Relaxed crystal structures

Ba3Br2F4 (I4/mmm), relaxed in PBE0:
{"group": "I4/mmm", "cell": {"a": 4.458, "c": 21.447}, "sites": [["Ba", "2a", 0, 0, 0], ["Ba", "4e", 0, 0, 0.36], ["Br", "4e", 0, 0, 0.1978], ["F", "8g", 0, 0.5, 0.0705]]}

BaF2 (P63/mmc), relaxed in PBE0:
{"group": "P6_3/mmc", "cell": {"a": 4.392, "c": 6.16}, "sites": [["Ba", "2c", "1/3", "2/3", 0.25], ["F", "2a", 0, 0, 0], ["F", "2d", "1/3", "2/3", 0.75]]}

LuBrF2 (P-3m1), relaxed in PBE0:
{"group": "P-3m1", "cell": {"a": 3.934, "c": 5.523}, "sites": [["Lu", "1a", 0, 0, 0], ["Br", "1b", 0, 0, 0.5], ["F", "2d", "1/3", "2/3", 0.0615]]}

PbBrF (P4/nmm), relaxed in PBE0:
{"group": "P4/nmm", "origin": 2, "cell": {"a": 4.164, "c": 7.935}, "sites": [["Pb", "2c", 0.25, 0.25, 0.1864], ["Br", "2c", 0.25, 0.25, 0.6561], ["F", "2a", 0.75, 0.25, 0]]}

BaSr2F6 (P-62m), relaxed in PBE0:
{"group": "P-62m", "cell": {"a": 6.525, "c": 3.897}, "sites": [["Ba", "1a", 0, 0, 0], ["Sr", "2d", "1/3", "2/3", 0.5], ["F", "3f", 0.42, 0, 0], ["F", "3g", 0.7292, 0, 0.5]]}

BaBiF5 (R3m), relaxed in PBE0:
{"group": "R3m", "cell": {"a": 4.189, "c": 20.593}, "sites": [["Ba", "3a", 0, 0, 0], ["Bi", "3a", 0, 0, 0.5103], ["F", "3a", 0, 0, 0.6308], ["F", "3a", 0, 0, 0.4017], ["F", "3a", 0, 0, 0.1293], ["F", "3a", 0, 0, 0.8518], ["F", "3a", 0, 0, 0.2506]]}

BaPb2F6 (I4/mmm), relaxed in PBE0:
{"group": "I4/mmm", "cell": {"a": 4.267, "c": 18.091}, "sites": [["Ba", "2a", 0, 0, 0], ["Pb", "4e", 0, 0, 0.3311], ["F", "8g", 0, 0.5, 0.0875], ["F", "4d", 0, 0.5, 0.25]]}

BaPb2F6 (Immm), relaxed in PBE0:
{"group": "Immm", "cell": {"a": 4.279, "b": 12.768, "c": 6.029}, "sites": [["Ba", "2a", 0, 0, 0], ["Pb", "4g", 0, 0.3315, 0], ["F", "4j", 0.5, 0, 0.2589], ["F", "8l", 0, 0.1716, 0.255]]}
